Relaxed structures: F-43m SiC(110) on Cmc21 Si2N2O(110)

6 cells of SiC(110) on 3 of Si2N2O(110), with [1-1-2] along [1-10]; the film is strained by −2.1% and −3.5% in the plane and +1.0% along its normal. The learned potential PET-MAD placed the film on the substrate, for up to three pairs of terminations. DFT then relaxed up to 6 Å on each side of the interface, with the rest of the substrate held and the rest of the film rigid, and the same atoms of each slab alone.

The strained slab of F-43m SiC(110) alone (72 C and 72 Si atoms), relaxed in r2SCAN+rVV10:
144
Lattice="0 5.2174 0 -14.5465 0 0 0 0 30.24" pbc="T T F"
C -13.817 0.12 6.535
C -6.543 0.121 6.535
C -8.967 1.86 6.535
C -1.694 1.86 6.534
C -11.391 3.599 6.536
C -4.118 3.599 6.535
Si -14.516 1.708 6.795
Si -7.242 1.708 6.795
Si -9.666 3.448 6.796
Si -2.393 3.448 6.795
Si -12.091 5.186 6.795
Si -4.817 5.186 6.794
C -11.374 1.01 8.121
Si -9.547 1.011 8.073
C -4.102 1.012 8.12
Si -2.275 1.012 8.073
C -13.8 2.75 8.121
Si -11.973 2.749 8.073
C -6.525 2.75 8.121
Si -4.698 2.75 8.073
Si -14.397 4.488 8.072
C -8.95 4.49 8.122
Si -7.123 4.489 8.073
C -1.678 4.49 8.12
C -13.813 0.12 9.671
Si -11.976 0.134 9.697
C -6.539 0.12 9.672
Si -4.702 0.135 9.696
Si -14.399 1.873 9.697
C -8.963 1.857 9.674
Si -7.126 1.874 9.696
C -1.69 1.859 9.673
C -11.388 3.598 9.672
Si -9.551 3.611 9.696
C -4.115 3.6 9.673
Si -2.278 3.612 9.695
C -11.381 0.999 11.238
Si -9.545 1.01 11.232
C -4.107 0.998 11.238
Si -2.271 1.01 11.231
C -13.806 2.739 11.238
C -6.531 2.737 11.238
Si -4.695 2.749 11.231
Si -11.97 2.75 11.231
Si -14.395 4.49 11.231
C -8.956 4.476 11.237
Si -7.12 4.489 11.231
C -1.684 4.475 11.237
C -13.808 0.126 12.789
Si -11.971 0.138 12.79
C -6.535 0.126 12.789
Si -4.698 0.138 12.79
Si -14.396 1.877 12.79
C -8.959 1.865 12.789
Si -7.122 1.877 12.79
C -1.686 1.865 12.789
C -11.383 3.604 12.789
Si -9.547 3.617 12.79
C -4.11 3.604 12.789
Si -2.274 3.617 12.79
C -11.383 0.995 14.342
Si -9.547 1.008 14.343
C -4.11 0.995 14.342
Si -2.274 1.008 14.343
C -13.808 2.734 14.342
Si -11.971 2.747 14.343
C -6.535 2.734 14.342
Si -4.698 2.747 14.343
Si -14.396 4.486 14.343
C -8.959 4.474 14.342
Si -7.122 4.486 14.343
C -1.686 4.474 14.342
C -13.808 0.126 15.895
Si -11.971 0.138 15.896
C -6.535 0.126 15.895
Si -4.698 0.138 15.896
Si -14.396 1.877 15.896
C -8.959 1.865 15.895
Si -7.122 1.877 15.896
C -1.686 1.865 15.895
C -11.383 3.604 15.895
Si -9.547 3.617 15.896
C -4.11 3.604 15.895
Si -2.274 3.617 15.896
C -11.383 0.995 17.448
Si -9.547 1.008 17.449
C -4.11 0.995 17.448
Si -2.274 1.008 17.449
C -13.808 2.734 17.448
Si -11.971 2.747 17.449
C -6.535 2.734 17.448
Si -4.698 2.747 17.449
Si -14.396 4.486 17.449
C -8.959 4.474 17.448
Si -7.122 4.486 17.449
C -1.686 4.474 17.448
C -13.808 0.128 18.995
Si -11.971 0.141 19.002
C -6.535 0.128 18.995
Si -4.698 0.141 19.002
Si -14.395 1.88 19.002
C -8.959 1.867 18.995
Si -7.122 1.88 19.002
C -1.686 1.867 18.995
C -11.384 3.607 18.995
Si -9.546 3.619 19.002
C -4.11 3.607 18.995
Si -2.273 3.619 19.002
Si -9.548 1.005 20.53
Si -2.275 1.005 20.53
Si -11.973 2.744 20.53
Si -4.699 2.744 20.53
Si -14.397 4.483 20.53
Si -7.124 4.483 20.53
C -11.385 0.991 20.558
C -4.112 0.991 20.558
C -13.81 2.731 20.558
C -6.537 2.731 20.558
C -8.961 4.47 20.558
C -1.688 4.47 20.558
C -13.798 0.143 22.102
C -6.524 0.143 22.102
C -8.949 1.882 22.102
C -1.676 1.882 22.102
C -11.373 3.622 22.102
C -4.1 3.622 22.102
Si -11.971 0.142 22.153
Si -4.698 0.142 22.153
Si -14.395 1.881 22.153
Si -7.122 1.881 22.153
Si -9.547 3.62 22.153
Si -2.273 3.62 22.153
Si -9.672 0.829 23.421
Si -2.399 0.829 23.421
Si -12.097 2.568 23.421
Si -4.823 2.568 23.421
Si -14.521 4.308 23.421
Si -7.248 4.308 23.421
C -11.38 1.003 23.682
C -4.106 1.003 23.682
C -13.804 2.742 23.682
C -6.531 2.742 23.682
C -8.955 4.481 23.682
C -1.682 4.481 23.682
